Computed properties of CdPd5AlGa (I4mm)

CdPd5AlGa was modelled from MgPt5Al2 (I4/mmm; itself a constructed crystal) by replacing Pt by Pd, then replacing 50% of the Al by Ga in an ordered pattern, then replacing Mg by Cd.

VASP relaxed the cell in r2SCAN, with PBE PAW potentials (Al, Ga_d, Pd, Cd), a 450 eV cutoff, Gaussian smearing of 0.1 eV. A copy was also relaxed with PBEsol (VASP) and the machine-learned potential PET-OMat-S.

Computing times, on virtual CPUs of a shared Intel Xeon server
Method | k-points | One run
r2SCAN (VASP) | 9×9×9 | not given
r2SCAN (GPAW) | 9×9×9 | 9 min on 8 CPUs
PBEsol (VASP) | 9×9×9 | not given
SCAN (VASP) | 9×9×9 | not given
MS0 (VASP) | 9×9×9 | not given
HSE06 (VASP) | 8×8×8 | not given
PET-OMat-S | n/a | under 1 s on 1 CPU
One run is the wall time to compute the 8-atom cell from scratch, at fixed geometry with those k-points, plus any analysis of its bands, orbitals and charges, which differs between methods. HSE06 (VASP) takes its exact exchange from every second k-point along each axis.

The density of states is a broadened average over interpolated bands, and can be 20% or more from the value at the Fermi level itself.

data_CdPd5AlGa
_symmetry_space_group_name_H-M 'I4mm'
_symmetry_Int_Tables_number 107
_cell_length_a 4.119
_cell_length_b 4.119
_cell_length_c 14.248
_cell_angle_alpha 90
_cell_angle_beta 90
_cell_angle_gamma 90
loop_
_atom_site_label
_atom_site_fract_x
_atom_site_fract_y
_atom_site_fract_z
Cd1 0 0 0.9999
Ga1 0 0 0.7481
Al1 0 0 0.2519
Pd1 0 0 0.5002
Pd2 0 0.5 0.3589
Pd3 0 0.5 0.141

At 0 K, PET-OMat-S finds no imaginary vibration in a supercell of 32 atoms.

Property | Method and value
Formation energy (eV/atom) | r2SCAN gives −0.632, PBEsol gives −0.619, PET-OMat-S gives −0.614
Volume per atom (Å³) | r2SCAN gives 15.11, PBEsol gives 14.79, PET-OMat-S gives 15.54
Bulk modulus (GPa) | PET-OMat-S gives 133
Density of states at E_F (states/eV per atom) | r2SCAN gives 0.33, PBEsol gives 0.35

It has no band gap in r2SCAN, and the states at the Fermi level are mainly Pd d. It has none in HSE06 either.